Relaxed surfaces of ZrSc8N6 (C2/m)

Miller indices refer to the conventional cell with roughly a = 10.7 Å, b = 3.2 Å, c = 13.6 Å, beta = 115.2°. A slab's termination, or an adsorbate's site, needn't be the most stable one. Unless it was free, the lattice is the bulk crystal's, which may come from another functional.

A (310) slab (30 N, 40 Sc and 5 Zr atoms), relaxed in r2SCAN:
75
Lattice="7.207 0 0 2.899 12.9085 0 0 0 24.2874" pbc="T T F"
Sc 3.52 3.503 7.527
Sc 4.89 6.492 7.517
Sc 6.314 9.426 7.491
N 7.194 0.007 7.612
N 4.312 1.449 7.629
N 1.462 2.87 7.611
N 2.903 5.72 7.599
N 4.337 8.586 7.592
N 5.776 11.469 7.603
Zr 2.157 0.728 7.738
Sc 6.495 2.037 7.677
Sc 8.058 4.938 7.653
Sc 2.247 7.858 7.666
Sc 3.684 10.856 7.69
Sc 7.892 12.293 7.697
Sc 1.371 2.86 9.832
N 7.935 5.016 9.835
Sc 2.83 5.746 9.805
N 2.169 7.892 9.828
Sc 4.252 8.643 9.79
N 7.93 12.195 9.85
Zr 7.206 0 9.906
N 2.176 0.729 9.859
Sc 4.342 1.389 9.9
N 6.471 2.17 9.86
Sc 5.87 4.271 9.923
Sc 7.289 7.136 9.875
Sc 8.743 10.074 9.919
N 3.623 10.739 9.853
Sc 5.771 11.522 9.913
Sc 2.087 7.922 12.037
Sc 2.187 0.652 12.14
Sc 6.432 2.132 12.062
Sc 7.867 5.049 12.074
N 7.233 7.167 12.129
N 8.682 10.008 12.123
Sc 3.622 10.823 12.148
N 5.789 11.466 12.123
Zr 7.957 12.191 12.144
N 0.02 0.009 12.164
N 4.334 1.466 12.164
N 5.783 4.307 12.158
Sc 5.149 6.425 12.214
Sc 6.584 9.342 12.225
Sc 3.722 3.553 12.25
N 2.186 0.735 14.434
Sc 4.273 1.401 14.368
Sc 5.727 4.338 14.412
Sc 7.146 7.203 14.364
N 6.545 9.304 14.427
Sc 8.674 10.086 14.388
N 3.633 10.745 14.429
Zr 5.81 11.474 14.381
N 7.985 12.188 14.437
Sc 2.937 12.861 14.374
Sc 1.557 2.831 14.498
N 3.64 3.582 14.459
Sc 2.979 5.729 14.482
N 5.081 6.459 14.452
Sc 4.438 8.615 14.455
Zr 3.652 10.746 16.549
Sc 2.124 0.618 16.598
Sc 3.561 3.616 16.621
Sc 4.958 6.537 16.634
Sc 6.521 9.438 16.611
Sc 8.022 12.09 16.59
N 0.033 0.006 16.684
N 1.472 2.889 16.695
N 2.906 5.754 16.689
N 4.346 8.605 16.676
N 8.704 10.025 16.659
N 5.822 11.467 16.675
Sc 6.702 2.048 16.796
Sc 8.126 4.983 16.77
Sc 2.289 7.972 16.76

A (001) slab (6 N, 8 Sc and 1 Zr atoms), relaxed in r2SCAN with the first 6 atoms held:
15
Lattice="3.213 0 0 1.6065 5.3585 0 0 0 25.9" pbc="T T F"
N 1.606 0.47 10.939
Sc 3.213 1.808 11.638
Sc 3.213 4.966 13.051
N 3.213 0.973 13.652
Sc 1.606 2.422 14.427
N 3.213 3.886 15.036
Sc 3.213 4.066 7.543
N 1.606 5.306 8.224
Sc 1.606 1.33 8.852
Sc 1.606 4.443 10.249
Zr 3.213 0.007 15.694
N 1.606 1.461 16.448
Sc 3.213 2.955 17.069
N 1.606 4.445 17.739
Sc 1.606 0.338 18.326

A (10-3) slab (30 N, 40 Sc and 5 Zr atoms), relaxed in r2SCAN:
75
Lattice="3.213 0 0 0 29.0915 0 0 0 24.2072" pbc="T T F"
Sc 0 0.131 7.441
N 1.606 1.582 7.462
Sc 0 3.112 7.543
Sc 0 6.681 7.495
N 1.606 8.124 7.566
Sc 0 22.461 7.595
N 1.606 24.113 7.595
Sc 0 25.541 7.562
Sc 0 9.652 7.674
Sc 0 13.173 7.709
N 1.606 14.575 7.687
N 1.606 17.768 7.736
N 1.606 20.947 7.661
Sc 0 16.225 7.791
Zr 0 19.357 7.819
Sc 1.606 1.673 9.691
N 0 3.225 9.701
N 0 25.764 9.721
Sc 1.606 4.737 9.757
Sc 1.606 8.209 9.84
N 0 9.718 9.809
Sc 1.606 24.255 9.796
Sc 1.606 27.315 9.752
Sc 1.606 11.341 9.921
N 0 12.947 9.88
N 0 19.388 9.949
Zr 1.606 14.563 9.983
N 0 16.17 9.971
Sc 1.606 17.735 9.96
Sc 1.606 20.897 9.981
Sc 0 3.339 11.963
N 1.606 4.834 11.958
Sc 0 25.91 11.951
N 1.606 27.444 11.978
Sc 0 28.939 12.037
Sc 0 6.463 12.102
N 1.606 8.049 12.07
Zr 0 9.672 12.104
N 1.606 11.295 12.138
Sc 0 12.881 12.105
N 1.606 14.51 12.249
Sc 0 16.005 12.245
Sc 0 19.496 12.17
N 1.606 20.991 12.229
Sc 0 22.525 12.256
Sc 1.606 1.609 14.247
N 0 3.174 14.236
Zr 1.606 4.781 14.224
Sc 1.606 27.538 14.226
N 0 6.397 14.327
Sc 1.606 8.003 14.286
N 0 29.048 14.258
N 0 9.626 14.399
Sc 1.606 11.135 14.368
Sc 1.606 24.181 14.411
Sc 1.606 14.607 14.45
N 0 16.119 14.506
Sc 1.606 17.671 14.516
Sc 1.606 21.12 14.455
N 0 22.672 14.486
Sc 0 3.119 16.416
Zr 0 29.078 16.388
N 1.606 1.576 16.471
N 1.606 4.769 16.52
Sc 0 6.171 16.498
Sc 0 9.692 16.533
N 1.606 27.488 16.546
N 1.606 11.22 16.641
Sc 0 22.894 16.645
N 1.606 24.323 16.612
Sc 0 25.975 16.613
Sc 0 12.663 16.712
Sc 0 16.232 16.664
N 1.606 17.762 16.745
Sc 0 19.213 16.766

A (20-1) slab (12 N, 16 Sc and 2 Zr atoms), relaxed in r2SCAN:
30
Lattice="3.213 0 0 1.6065 12.321 0 0 0 25.1035" pbc="T T F"
Sc 3.213 11.038 7.665
Sc 1.606 8.243 8.136
N 1.606 0.536 8.571
Sc 3.213 5.471 8.687
N 1.606 10.27 8.975
Sc 1.606 2.542 9.258
N 3.213 7.548 9.548
Zr 1.606 12.298 9.936
N 1.606 4.84 10.109
Sc 3.213 9.618 10.391
N 3.213 2.11 10.718
Sc 1.606 6.903 10.905
Sc 3.213 4.153 11.42
N 3.213 11.66 11.429
Sc 1.606 1.41 12.229
Sc 1.606 11.1 12.875
N 3.213 0.851 13.675
Sc 3.213 8.358 13.683
Sc 1.606 5.607 14.198
N 3.213 10.401 14.385
Sc 3.213 2.893 14.712
N 1.606 7.67 14.995
Zr 1.606 0.212 15.167
N 3.213 4.962 15.555
Sc 1.606 9.969 15.846
N 1.606 2.24 16.128
Sc 3.213 7.039 16.416
N 1.606 11.975 16.532
Sc 1.606 4.267 16.967
Sc 3.213 1.472 17.439

A (001) slab (6 N, 8 Sc and 1 Zr atoms), relaxed in r2SCAN:
15
Lattice="3.213 0 0 1.6065 5.3585 0 0 0 25.9574" pbc="T T F"
Sc 1.606 4.511 7.567
N 1.606 0.409 8.228
Sc 3.213 1.795 8.842
Sc 3.213 4.949 10.317
N 3.213 0.981 10.905
Sc 1.606 2.414 11.672
N 3.213 3.891 12.297
Zr 0 0 12.979
N 1.606 1.468 13.661
Sc 3.213 2.944 14.285
N 1.606 4.377 15.053
Sc 1.606 0.41 15.641
Sc 1.606 3.564 17.115
N 3.213 4.95 17.729
Sc 3.213 0.847 18.39

A (20-3) slab (18 N, 24 Sc and 3 Zr atoms), relaxed in r2SCAN:
45
Lattice="3.213 0 0 -1.6065 16.0414 0 0 0 28.6271" pbc="T T F"
Sc 0 5.59 7.636
N 1.606 4.32 8.269
Sc 1.606 8.179 8.816
Sc 0 2.818 8.928
N 0 6.742 9.498
N 1.606 1.456 9.584
Sc 1.606 5.407 10.179
Sc 0 10.631 10.229
Zr 0 0.07 10.369
N 1.606 9.246 10.854
N 0 14.656 10.973
Sc 0 7.853 11.418
Sc 1.606 13.246 11.596
Sc 1.606 2.352 11.698
N 0 11.673 12.181
N 0 0.963 12.306
Sc 1.606 10.343 12.823
Sc 0 4.776 13.039
Sc 0 15.499 13.001
N 1.606 3.37 13.661
N 1.606 14.077 13.658
Sc 0 1.983 14.279
Sc 1.606 7.19 14.348
Zr 0 12.607 14.314
N 0 5.803 14.966
N 1.606 11.137 14.969
Sc 1.606 4.396 15.588
Sc 0 9.715 15.626
Sc 1.606 14.871 15.804
N 1.606 8.209 16.321
N 0 13.541 16.446
Sc 0 6.821 16.929
Sc 1.606 11.968 17.031
Sc 1.606 1.319 17.209
N 0 10.558 17.654
N 1.606 15.968 17.773
Zr 1.606 9.102 18.258
Sc 0 3.765 18.448
Sc 0 14.583 18.398
N 0 7.717 19.043
N 1.606 2.431 19.129
Sc 1.606 6.354 19.699
Sc 0 0.994 19.811
N 0 4.853 20.359
Sc 1.606 3.583 20.991

A (20-7) slab (36 N, 48 Sc and 6 Zr atoms), relaxed in r2SCAN:
90
Lattice="3.213 0 0 -1.6065 34.022 0 0 0 26.5051" pbc="T T F"
Sc 0 6.472 7.57
N 1.606 7.917 7.705
Sc 0 9.393 7.938
Sc 0 12.842 8.199
N 1.606 14.24 8.264
Sc 0 15.874 8.463
N 1.606 17.413 8.499
N 1.606 20.585 8.611
Sc 0 22.096 8.63
Zr 0 18.991 8.676
N 1.606 23.741 8.734
Sc 0 25.168 8.793
Sc 0 28.82 8.893
N 1.606 30.264 9.009
Sc 0 31.786 9.19
Sc 1.606 1.307 9.339
N 0 2.7 9.564
Sc 1.606 4.259 9.646
Sc 1.606 7.757 9.98
N 0 9.276 10.073
Sc 1.606 10.881 10.297
N 0 12.483 10.355
Zr 1.606 14.084 10.556
N 0 15.687 10.639
Sc 1.606 17.246 10.718
N 0 18.895 10.805
Sc 1.606 20.396 10.928
Sc 1.606 23.738 10.94
N 0 25.246 10.964
Sc 1.606 26.789 11.095
Sc 1.606 30.214 11.239
N 0 31.76 11.348
Sc 1.606 33.27 11.49
Sc 0 2.736 11.798
N 1.606 4.236 11.858
Sc 0 5.847 12.108
N 1.606 7.45 12.204
Zr 0 9.065 12.347
N 1.606 10.682 12.496
Sc 0 12.269 12.575
N 1.606 13.889 12.811
Sc 0 15.382 12.899
Sc 0 18.86 13.027
N 1.606 20.347 13.179
Sc 0 25.245 13.2
Sc 0 21.873 13.305
N 1.606 26.771 13.326
Sc 0 28.258 13.478
Sc 0 31.736 13.606
N 1.606 33.229 13.694
Sc 1.606 0.827 13.93
N 0 2.414 14.009
Zr 1.606 4.031 14.158
N 0 5.646 14.302
Sc 1.606 7.249 14.397
N 0 8.86 14.647
Sc 1.606 10.36 14.707
Sc 1.606 13.848 15.015
N 0 15.358 15.157
Sc 1.606 16.904 15.266
Sc 1.606 20.329 15.41
N 0 21.872 15.541
Sc 1.606 23.38 15.565
Sc 1.606 26.722 15.577
N 0 28.224 15.7
Sc 1.606 29.872 15.787
N 0 31.431 15.866
Zr 1.606 33.034 15.95
N 1.606 0.613 16.15
Sc 0 2.215 16.208
N 1.606 3.82 16.432
Sc 0 5.339 16.525
Sc 0 8.838 16.86
N 1.606 10.396 16.941
Sc 0 11.789 17.166
Sc 0 15.332 17.315
N 1.606 16.854 17.496
Sc 0 18.299 17.612
Sc 0 21.95 17.712
N 1.606 23.377 17.771
Zr 0 28.127 17.829
Sc 0 25.022 17.876
N 1.606 26.533 17.894
N 1.606 29.705 18.006
Sc 0 31.244 18.042
N 1.606 32.878 18.241
Sc 1.606 0.254 18.306
Sc 1.606 3.703 18.567
N 0 5.179 18.8
Sc 1.606 6.624 18.935

A (10-4) slab (42 N, 56 Sc and 7 Zr atoms), relaxed in r2SCAN:
105
Lattice="3.213 0 0 0 39.0655 0 0 0 26.5848" pbc="T T F"
Sc 1.606 23.591 7.52
Sc 0 2.408 7.697
N 0 25.017 7.723
N 1.606 3.781 7.849
Sc 1.606 26.492 8.025
Sc 0 5.404 8.144
N 1.606 6.928 8.258
Sc 1.606 29.937 8.369
Zr 0 8.494 8.512
N 1.606 10.085 8.521
Sc 0 11.591 8.613
N 0 31.355 8.615
N 1.606 13.227 8.795
Sc 0 14.648 8.921
Sc 1.606 32.856 8.897
Sc 0 18.274 9.164
Sc 1.606 36.313 9.32
N 1.606 19.678 9.403
Sc 0 21.229 9.53
N 0 37.7 9.487
Sc 1.606 0.254 9.664
N 0 1.872 9.808
Sc 0 24.726 9.94
Zr 1.606 3.475 10.118
N 1.606 26.279 10.178
N 0 5.086 10.299
Sc 0 27.758 10.429
Sc 1.606 6.639 10.463
N 0 8.284 10.633
Sc 1.606 9.78 10.826
Sc 0 31.169 10.88
Sc 1.606 13.119 10.999
N 1.606 32.671 11.022
N 0 14.625 11.092
Sc 1.606 16.163 11.291
Sc 0 34.269 11.313
N 1.606 35.871 11.454
Sc 1.606 19.602 11.596
Zr 0 37.48 11.73
N 0 21.138 11.779
N 1.606 0.006 11.884
Sc 0 1.573 12.032
Sc 1.606 22.625 12.033
N 1.606 3.187 12.372
Sc 1.606 26.074 12.437
Sc 0 4.664 12.523
N 0 27.566 12.613
Sc 0 8.139 12.852
Sc 1.606 29.177 12.937
N 1.606 9.62 13.069
N 0 30.751 13.075
Sc 0 11.138 13.265
Sc 0 14.522 13.32
Zr 1.606 32.362 13.292
N 1.606 16.04 13.516
N 0 33.974 13.509
Sc 1.606 35.548 13.648
Sc 0 17.521 13.733
N 0 37.159 13.972
Sc 0 20.995 14.062
Sc 1.606 38.651 14.148
N 1.606 22.472 14.213
Sc 1.606 3.034 14.551
Sc 0 24.087 14.553
N 1.606 25.653 14.701
N 0 4.521 14.805
Zr 0 27.245 14.855
Sc 1.606 6.058 14.989
N 1.606 28.854 15.131
Sc 1.606 9.496 15.294
Sc 0 30.456 15.272
N 0 11.035 15.493
Sc 1.606 12.54 15.586
N 1.606 32.054 15.563
Sc 0 33.556 15.705
Sc 1.606 15.88 15.759
N 0 17.375 15.952
Sc 1.606 19.021 16.122
Sc 0 36.967 16.156
N 0 20.573 16.286
N 1.606 38.446 16.407
Zr 1.606 22.184 16.467
Sc 0 0.934 16.645
N 0 23.787 16.777
Sc 1.606 25.405 16.921
Sc 0 4.43 17.054
N 0 27.025 17.098
N 1.606 5.981 17.182
Sc 1.606 28.412 17.265
Sc 0 7.385 17.421
Sc 0 11.011 17.664
Sc 1.606 31.869 17.687
N 1.606 12.432 17.79
Sc 0 14.069 17.972
N 0 33.37 17.97
N 1.606 15.575 18.064
Zr 0 17.166 18.073
Sc 1.606 34.787 18.216
N 1.606 18.732 18.327
Sc 0 20.256 18.441
Sc 1.606 38.233 18.559
N 1.606 21.879 18.736
N 0 0.643 18.862
Sc 0 23.251 18.888
Sc 1.606 2.068 19.064

A (40-7) slab (36 N, 48 Sc and 6 Zr atoms), relaxed in r2SCAN:
90
Lattice="3.213 0 0 -1.6065 35.7547 0 0 0 28.2714" pbc="T T F"
Sc 0 5.797 7.61
N 1.606 4.464 8.106
Sc 0 2.906 8.605
N 1.606 1.478 9.112
Sc 1.606 8.248 9.051
Sc 0 30.369 9.107
Sc 1.606 21.81 9.433
N 1.606 28.88 9.524
N 0 6.748 9.58
Zr 0 0.015 9.742
N 0 20.476 9.893
Sc 0 27.484 9.867
Sc 1.606 5.35 10.121
N 0 34.27 10.192
Sc 1.606 18.919 10.396
Sc 1.606 32.777 10.625
Sc 0 10.545 10.713
N 0 17.494 10.9
Sc 0 24.237 10.954
N 0 31.158 11.079
N 1.606 9.104 11.188
Sc 1.606 2.14 11.306
N 1.606 22.741 11.395
Zr 1.606 16.029 11.503
Sc 0 7.657 11.604
Sc 1.606 29.75 11.601
N 0 0.69 11.764
N 0 14.503 11.914
Sc 0 21.31 11.943
Sc 0 34.867 12.292
Sc 1.606 13.022 12.359
Sc 1.606 26.456 12.631
N 0 11.382 12.759
N 1.606 33.383 12.794
Sc 0 4.404 12.888
Sc 0 18.138 13.118
N 0 25.004 13.05
Sc 1.606 9.987 13.258
Zr 0 31.857 13.285
N 1.606 2.94 13.363
N 1.606 16.682 13.539
Sc 1.606 23.543 13.474
Sc 0 1.495 13.834
N 1.606 30.318 13.776
Sc 0 15.101 14.019
Sc 0 28.819 14.253
Sc 1.606 6.67 14.438
N 1.606 13.602 14.495
N 1.606 27.238 14.732
Sc 1.606 20.377 14.797
N 0 5.225 14.908
Zr 0 12.063 14.987
Sc 1.606 33.933 15.014
N 0 18.915 15.221
Sc 0 25.782 15.153
Sc 1.606 3.761 15.383
N 1.606 10.537 15.477
N 0 32.537 15.513
Sc 1.606 17.464 15.641
Sc 1.606 30.898 15.913
Sc 0 9.053 15.98
Sc 0 22.61 16.329
N 0 29.417 16.357
N 1.606 7.475 16.508
Sc 1.606 0.508 16.668
Sc 1.606 14.17 16.67
Zr 1.606 27.891 16.768
N 1.606 21.179 16.877
Sc 0 6.025 16.965
N 1.606 34.816 17.083
N 0 12.762 17.192
Sc 0 19.683 17.317
N 0 26.426 17.372
Sc 1.606 11.143 17.647
Sc 0 33.375 17.558
Sc 1.606 25.001 17.876
N 0 9.65 18.079
Sc 0 2.815 18.151
Sc 0 16.435 18.405
N 0 23.443 18.378
Zr 1.606 8.15 18.529
N 1.606 1.417 18.691
N 1.606 15.04 18.747
Sc 1.606 22.11 18.838
N 0 6.687 19.159
Sc 0 13.551 19.164
Sc 1.606 35.672 19.22
Sc 1.606 5.259 19.667
N 0 3.702 20.165
Sc 1.606 2.369 20.661

A (10-4) slab (42 N, 56 Sc and 7 Zr atoms), relaxed in r2SCAN:
105
Lattice="3.213 0 0 0 39.0655 0 0 0 28.2118" pbc="T T F"
Sc 0 6.247 7.63
N 1.606 7.682 7.847
Sc 0 9.138 8.156
Sc 0 12.547 8.574
N 1.606 13.939 8.702
Sc 0 15.56 8.972
N 1.606 17.093 9.076
Sc 1.606 1.064 9.198
Zr 0 18.66 9.323
N 1.606 20.254 9.328
N 0 2.465 9.446
Sc 0 21.76 9.411
Sc 1.606 3.976 9.631
N 1.606 23.396 9.593
Sc 0 24.817 9.72
Sc 0 28.442 9.98
Sc 1.606 7.396 10.117
N 1.606 29.878 10.166
N 0 8.907 10.285
Sc 0 31.389 10.417
Sc 1.606 10.498 10.585
N 0 12.091 10.713
Sc 0 34.908 10.727
Zr 1.606 13.68 10.984
N 1.606 36.286 11.018
N 0 15.276 11.138
Sc 0 37.841 11.163
Sc 1.606 16.827 11.285
N 0 18.469 11.446
Sc 1.606 19.961 11.637
Sc 0 2.3 11.68
N 1.606 3.802 11.838
Sc 1.606 23.286 11.797
N 0 24.79 11.894
Sc 1.606 26.323 12.098
Sc 0 5.393 12.167
N 1.606 6.987 12.331
Sc 1.606 29.723 12.391
Zr 0 8.587 12.548
N 0 31.26 12.573
N 1.606 10.196 12.771
Sc 1.606 32.761 12.784
Sc 0 11.777 12.922
N 1.606 13.384 13.229
Sc 1.606 36.229 13.247
Sc 0 14.87 13.384
N 0 37.725 13.376
Sc 1.606 0.262 13.693
Sc 0 18.328 13.664
N 0 1.86 13.874
N 1.606 19.805 13.885
Zr 1.606 3.468 14.106
Sc 0 21.322 14.084
Sc 0 24.679 14.128
N 0 5.075 14.338
N 1.606 26.196 14.327
Sc 1.606 6.674 14.519
Sc 0 27.673 14.547
N 0 8.276 14.836
Sc 0 31.131 14.828
Sc 1.606 9.772 14.965
N 1.606 32.617 14.983
Sc 0 34.224 15.29
Sc 1.606 13.24 15.428
N 1.606 35.805 15.441
N 0 14.741 15.639
Zr 0 37.414 15.664
Sc 1.606 16.278 15.82
N 1.606 39.014 15.88
Sc 0 1.542 16.045
Sc 1.606 19.678 16.114
N 0 21.211 16.318
N 1.606 3.133 16.374
Sc 1.606 22.715 16.415
Sc 0 4.636 16.531
Sc 1.606 26.04 16.574
N 0 27.532 16.766
Sc 1.606 29.174 16.927
Sc 0 8.16 17.049
N 0 30.725 17.073
N 1.606 9.715 17.193
Zr 1.606 32.321 17.228
Sc 0 11.093 17.485
N 0 33.91 17.498
Sc 1.606 35.503 17.627
Sc 0 14.612 17.794
N 0 37.094 17.927
N 1.606 16.123 18.046
Sc 1.606 38.605 18.095
Sc 0 17.559 18.232
Sc 0 21.184 18.492
Sc 1.606 2.96 18.58
N 1.606 22.604 18.619
N 0 4.47 18.765
Sc 0 24.241 18.8
N 1.606 25.747 18.884
Zr 0 27.341 18.889
Sc 1.606 5.871 19.014
N 1.606 28.908 19.136
Sc 0 30.441 19.24
N 1.606 32.062 19.51
Sc 0 33.454 19.638
Sc 0 36.863 20.055
N 1.606 38.319 20.365
Sc 0 0.688 20.581

A (10-2) slab (24 N, 32 Sc and 4 Zr atoms), relaxed in r2SCAN with the first 26 atoms held:
60
Lattice="3.213 0 0 0 19.9055 0 0 0 29.2797" pbc="T T F"
Sc 0 7.392 11.835
N 0 17.279 11.902
Zr 1.606 15.695 12.271
N 0 14.111 12.64
Sc 0 4.093 12.706
N 1.606 2.591 13.008
Sc 1.606 12.584 13.067
Sc 0 1.108 13.286
N 0 10.967 13.355
Sc 1.606 9.522 13.727
Sc 0 17.658 14.129
N 1.606 16.213 14.502
Sc 1.606 6.166 14.57
N 0 4.683 14.849
Sc 0 14.596 14.789
Sc 1.606 3.181 15.15
N 1.606 13.069 15.216
Zr 0 11.485 15.586
N 1.606 9.901 15.955
Sc 1.606 19.789 16.021
N 0 18.287 16.322
Sc 0 8.374 16.382
Sc 1.606 16.804 16.601
N 1.606 6.757 16.669
Sc 0 5.312 17.042
Sc 1.606 13.448 17.444
Sc 0 5.99 7.616
N 1.606 4.612 7.95
Sc 0 2.998 8.258
N 1.606 1.519 8.603
Zr 0 19.899 9.09
Sc 1.606 8.254 9.341
N 1.606 18.318 9.366
N 0 6.734 9.685
Sc 0 16.814 9.773
Sc 1.606 5.272 10.055
N 1.606 15.165 10.072
Sc 0 13.791 10.433
Sc 1.606 1.982 10.857
N 0 0.497 11.157
Sc 0 10.387 11.24
N 1.606 8.903 11.518
Sc 1.606 18.793 11.531
Sc 0 1.997 17.818
N 0 12.002 17.844
Sc 1.606 10.325 18.138
N 1.606 0.532 18.18
N 0 8.815 18.502
Sc 0 18.918 18.477
Zr 1.606 7.244 18.792
N 0 5.718 19.286
Sc 0 15.624 19.286
Sc 1.606 4.237 19.634
N 1.606 14.126 19.6
N 0 2.602 19.935
Sc 0 12.65 19.945
Sc 1.606 1.208 20.259
Sc 1.606 17.659 21.148
N 0 16.258 21.421
Sc 1.606 14.741 21.693

A (60-5) slab (36 N, 48 Sc and 6 Zr atoms), relaxed in r2SCAN with the first 42 atoms held:
90
Lattice="3.213 0 0 1.6065 38.1197 0 0 0 28.0935" pbc="T T F"
Sc 3.213 7.617 11.735
N 1.606 25.263 11.745
Sc 1.606 10.459 11.939
N 3.213 28.064 11.943
N 1.606 30.817 12.125
Zr 3.213 13.148 12.219
N 3.213 33.598 12.313
Sc 1.606 15.836 12.499
N 1.606 36.351 12.495
N 1.606 1.032 12.693
Sc 3.213 18.678 12.703
Sc 1.606 21.457 12.92
Sc 3.213 24.312 13.013
Sc 1.606 26.956 13.155
Sc 3.213 29.81 13.249
N 1.606 12.116 13.476
Sc 1.606 32.589 13.466
N 3.213 14.916 13.674
Sc 3.213 35.431 13.67
Zr 0 0 13.95
N 1.606 17.67 13.856
N 3.213 20.45 14.044
Sc 1.606 2.689 14.23
N 1.606 23.203 14.226
Sc 3.213 5.53 14.434
N 3.213 26.004 14.424
Sc 1.606 8.31 14.651
Sc 3.213 11.164 14.744
Sc 1.606 13.808 14.886
Sc 3.213 16.663 14.98
Sc 1.606 19.442 15.197
N 3.213 37.088 15.207
N 3.213 1.769 15.405
Sc 3.213 22.284 15.401
N 1.606 4.522 15.587
Zr 1.606 24.972 15.681
N 3.213 7.303 15.774
N 1.606 10.056 15.957
Sc 3.213 27.661 15.96
N 3.213 12.857 16.154
Sc 1.606 30.503 16.164
Sc 3.213 33.282 16.382
N 3.213 2.27 7.89
Zr 1.606 1.387 8.778
Sc 3.213 3.999 8.923
Sc 1.606 6.926 9.194
Sc 3.213 9.711 9.428
N 1.606 27.264 9.615
Sc 1.606 12.589 9.713
N 3.213 0.343 10.133
N 1.606 3.08 10.187
N 3.213 5.885 10.384
Zr 3.213 26.339 10.475
N 1.606 8.659 10.599
Sc 1.606 28.964 10.687
N 3.213 11.463 10.75
Sc 3.213 31.843 10.941
N 1.606 14.077 11.113
Sc 1.606 34.597 11.18
Sc 3.213 37.492 11.247
Sc 1.606 4.869 11.441
Sc 3.213 2.005 11.472
Sc 1.606 36.118 16.475
Sc 1.606 0.717 16.568
Sc 3.213 3.527 16.737
Sc 1.606 6.301 16.954
N 3.213 23.924 16.963
N 1.606 26.729 17.144
Sc 3.213 9.202 17.223
N 3.213 29.498 17.284
Zr 1.606 11.832 17.375
N 1.606 32.312 17.51
Sc 3.213 14.527 17.709
N 3.213 35.005 17.662
Sc 1.606 17.274 17.977
Sc 3.213 20.027 18.068
Sc 1.606 22.916 18.192
Sc 3.213 25.673 18.302
Sc 1.606 28.507 18.45
N 3.213 10.903 18.515
Sc 3.213 31.29 18.71
Sc 1.606 34.134 18.775
N 1.606 13.503 18.889
N 3.213 16.28 19.106
N 1.606 19.09 19.256
N 3.213 21.774 19.343
Sc 3.213 12.381 19.912
Sc 1.606 15.23 20.252
Sc 3.213 18.083 20.483
Sc 1.606 20.917 20.471

A (10-1) slab (18 N, 24 Sc and 3 Zr atoms), relaxed in r2SCAN with the first 21 atoms held:
45
Lattice="3.213 0 0 0 13.261 0 0 0 30.41" pbc="T T F"
Sc 1.606 5.114 11.808
N 0 11.697 11.914
Sc 0 7.841 12.386
N 1.606 1.187 12.476
Sc 1.606 10.632 12.959
Zr 0 0 13.587
Sc 1.606 2.629 14.216
N 1.606 12.074 14.699
Sc 0 5.42 14.789
N 0 1.564 15.261
Sc 1.606 8.147 15.367
N 1.606 4.27 15.801
Sc 0 10.965 15.832
Sc 1.606 0.307 16.318
N 0 7.002 16.349
Sc 0 3.125 16.783
N 1.606 9.708 16.889
Sc 1.606 5.852 17.361
N 0 12.459 17.451
Sc 0 8.643 17.934
Zr 1.606 11.272 18.563
N 0 3.044 7.895
Zr 1.606 2.046 8.647
Sc 0 4.605 9.169
N 0 0.823 9.842
Sc 1.606 7.434 9.803
N 1.606 3.531 10.285
Sc 0 10.127 10.395
Sc 1.606 12.981 10.822
N 0 6.258 10.872
Sc 0 2.293 11.396
N 1.606 8.987 11.429
Sc 0 0.662 19.188
N 0 10.079 19.685
Sc 1.606 3.411 19.802
N 1.606 12.832 20.233
Sc 0 6.11 20.272
N 0 2.277 20.77
Sc 1.606 8.935 20.782
Sc 0 11.641 21.246
N 1.606 5.029 21.317
Sc 1.606 1.138 21.786
N 0 7.663 21.778
Sc 0 3.875 22.401
Sc 1.606 6.668 22.777

A (10-1) slab (36 N, 48 Sc and 6 Zr atoms), relaxed in r2SCAN:
90
Lattice="6.4259 0 0 0 13.261 0 0 0 29.9268" pbc="T T F"
Zr 0 13.055 7.763
Sc 1.627 2.664 8.195
Sc 4.799 2.663 8.195
Sc 0 5.434 8.633
Sc 3.213 5.453 8.628
N 1.459 12.127 8.744
N 4.966 12.127 8.744
N 0 1.502 9.146
N 3.213 1.716 9.249
Sc 1.613 8.166 9.247
Sc 4.813 8.166 9.247
Sc 3.213 11.074 9.613
N 1.599 4.278 9.706
N 4.826 4.278 9.706
Sc 0 10.967 9.841
Sc 1.636 0.356 10.273
Sc 4.79 0.357 10.273
N 0 7.03 10.266
N 3.213 7.024 10.265
Sc 0 3.167 10.706
Sc 3.213 3.201 10.741
N 1.619 9.728 10.783
N 4.806 9.728 10.782
Sc 1.598 5.876 11.224
Sc 4.827 5.876 11.225
N 3.213 12.479 11.349
N 0 12.48 11.422
Sc 0 8.645 11.832
Sc 3.213 8.67 11.809
Zr 1.613 11.282 12.474
Zr 4.813 11.281 12.475
Sc 0 0.646 13.123
Sc 3.213 0.648 13.13
N 0 10.087 13.594
N 3.213 10.086 13.585
Sc 1.605 3.429 13.678
Sc 4.821 3.43 13.68
Sc 0 6.154 14.231
Sc 3.213 6.156 14.229
N 1.608 12.839 14.165
N 4.818 12.839 14.167
N 3.214 2.277 14.701
N 6.425 2.28 14.701
Sc 1.606 8.98 14.705
Sc 4.82 8.979 14.706
N 1.607 5.014 15.225
N 4.819 5.016 15.226
Sc 0 11.574 15.222
Sc 3.213 11.575 15.221
Sc 1.606 1.139 15.696
Sc 4.82 1.137 15.698
N 3.215 7.715 15.76
N 6.424 7.715 15.762
Sc 0.002 3.864 16.249
Sc 3.211 3.863 16.247
N 1.607 10.467 16.333
N 4.82 10.469 16.342
Sc 1.607 6.647 16.804
Sc 4.819 6.645 16.797
Zr 3.219 9.273 17.452
Zr 6.42 9.272 17.453
Sc 1.607 11.909 18.095
Sc 4.819 11.884 18.118
N 1.607 8.075 18.505
N 4.82 8.075 18.577
Sc 0.008 1.417 18.702
Sc 3.205 1.417 18.702
N 3.226 10.826 19.145
N 6.413 10.826 19.144
Sc 1.607 4.126 19.221
Sc 4.82 4.092 19.186
N 1.607 0.263 19.661
N 4.82 0.269 19.662
Sc 3.242 6.936 19.653
Sc 6.397 6.937 19.654
Sc 1.607 9.587 20.086
N 0.007 3.015 20.221
N 3.206 3.015 20.221
Sc 4.82 9.48 20.314
N 4.82 5.577 20.678
Sc 3.22 12.388 20.68
Sc 6.42 12.388 20.68
N 1.607 5.791 20.781
N 0.147 8.427 21.183
N 3.067 8.427 21.183
Sc 4.82 1.84 21.299
Sc 1.607 1.859 21.294
Sc 3.234 4.63 21.732
Sc 6.406 4.63 21.732
Zr 1.607 7.499 22.164
